Relaxed surfaces of MoAl2 (Cmcm)

Miller indices refer to the conventional cell with roughly a = 3.7 Å, b = 13.4 Å, c = 3.7 Å. A slab's termination, or an adsorbate's site, needn't be the most stable one. Unless it was free, the lattice is the bulk crystal's, which may come from another functional.

A (010) slab (8 Al and 4 Mo atoms), relaxed in RPBE:
12
Lattice="3.723 0 0 0 3.7228 0 0 0 26.1423" pbc="T T F"
Al 0.931 0 7.332
Mo 2.792 1.861 7.692
Al 2.792 0 9.677
Al 0.931 1.861 9.7
Mo 0.931 0 11.779
Al 2.792 1.861 12.122
Al 0.931 1.861 14.02
Mo 2.792 0 14.363
Al 2.792 1.861 16.442
Al 0.931 0 16.465
Mo 0.931 1.861 18.45
Al 2.792 0 18.811

A (010) slab with CO added as an adsorbate (16 Al, 1 C, 8 Mo and 1 O atoms), relaxed in RPBE with the first 16 atoms held:
26
Lattice="3.723 3.7228 0 -3.723 3.7228 0 0 0 26.1423" pbc="T T F"
Al -2.792 3.723 6.082
Al 0.931 3.723 6.082
Mo -0.931 1.861 6.442
Mo -0.931 5.584 6.442
Al -0.931 3.723 8.427
Al 2.792 3.723 8.427
Al 0.931 1.861 8.45
Al 0.931 5.584 8.45
Mo -2.792 3.723 10.529
Mo 0.931 3.723 10.529
Al -0.931 1.861 10.872
Al -0.931 5.584 10.872
Al 0.931 1.861 12.77
Al 0.931 5.584 12.77
Mo -0.931 3.723 13.113
Mo 2.792 3.723 13.113
Al -0.942 1.861 15.157
Al -2.793 3.706 15.193
Al 0.93 3.739 15.192
Al -0.92 5.584 15.156
Mo 0.93 5.584 17.166
Mo 0.928 1.861 17.296
Al -0.932 3.724 17.529
Al 2.791 3.722 17.529
C 0.915 1.857 19.314
O 0.904 1.853 20.481
